Relaxed crystal structures

SmNi3Ge3 (I4/mmm), relaxed in r2SCAN:
{"group": "I4/mmm", "cell": {"a": 4.126, "c": 24.827}, "sites": [["Sm", "4e", 0, 0, 0.1529], ["Ni", "4e", 0, 0, 0.2964], ["Ni", "8g", 0, 0.5, 0.0531], ["Ge", "2a", 0, 0, 0], ["Ge", "2b", 0, 0, 0.5], ["Ge", "4d", 0, 0.5, 0.25], ["Ge", "4e", 0, 0, 0.3901]]}

Sm3Ge6N11 (P4bm), relaxed in r2SCAN:
{"group": "P4bm", "cell": {"a": 10.353, "c": 5.113}, "sites": [["Sm", "2a", 0, 0, 0], ["Sm", "4c", 0.6812, 0.1812, 0.0137], ["Ge", "8d", 0.2077, 0.0795, 0.5574], ["Ge", "4c", 0.1201, 0.6201, 0.0732], ["N", "8d", 0.2158, 0.083, 0.1977], ["N", "8d", 0.0801, 0.1833, 0.6971], ["N", "4c", 0.1498, 0.6498, 0.7209], ["N", "2b", 0.5, 0, 0.1297]]}

SmRh2Ge2 (P4/nmm), relaxed in r2SCAN:
{"group": "P4/nmm", "origin": 2, "cell": {"a": 4.234, "c": 9.957}, "sites": [["Sm", "2c", 0.25, 0.25, 0.2563], ["Rh", "2a", 0.75, 0.25, 0], ["Rh", "2c", 0.25, 0.25, 0.6269], ["Ge", "2b", 0.75, 0.25, 0.5], ["Ge", "2c", 0.25, 0.25, 0.8702]]}

SmPt2Ge2 (P4/nmm), relaxed in r2SCAN:
{"group": "P4/nmm", "origin": 2, "cell": {"a": 4.344, "c": 9.92}, "sites": [["Sm", "2c", 0.25, 0.25, 0.2533], ["Pt", "2a", 0.75, 0.25, 0], ["Pt", "2c", 0.25, 0.25, 0.6228], ["Ge", "2b", 0.75, 0.25, 0.5], ["Ge", "2c", 0.25, 0.25, 0.8692]]}

SmPt3Ge (P4mm), relaxed in r2SCAN:
{"group": "P4mm", "cell": {"a": 4.078, "c": 5.679}, "sites": [["Sm", "1b", 0.5, 0.5, 0.145], ["Pt", "2c", 0.5, 0, 0.7142], ["Pt", "1a", 0, 0, 0.0526], ["Ge", "1a", 0, 0, 0.4675]]}

SmPt2Ge (Pnma), relaxed in LDA:
{"group": "Pnma", "cell": {"a": 7.387, "b": 6.973, "c": 5.56}, "sites": [["Sm", "4c", 0.0281, 0.25, 0.1397], ["Pt", "8d", 0.1837, 0.0519, 0.5854], ["Ge", "4c", 0.3816, 0.25, 0.8591]]}

SmPt3Ge (P4/nmm), relaxed in r2SCAN:
{"group": "P4/nmm", "origin": 1, "cell": {"a": 5.741, "c": 5.643}, "sites": [["Sm", "2a", 0, 0, 0], ["Pt", "4e", 0.25, 0.25, 0.5], ["Pt", "2c", 0, 0.5, 0.1659], ["Ge", "2c", 0, 0.5, 0.7504]]}
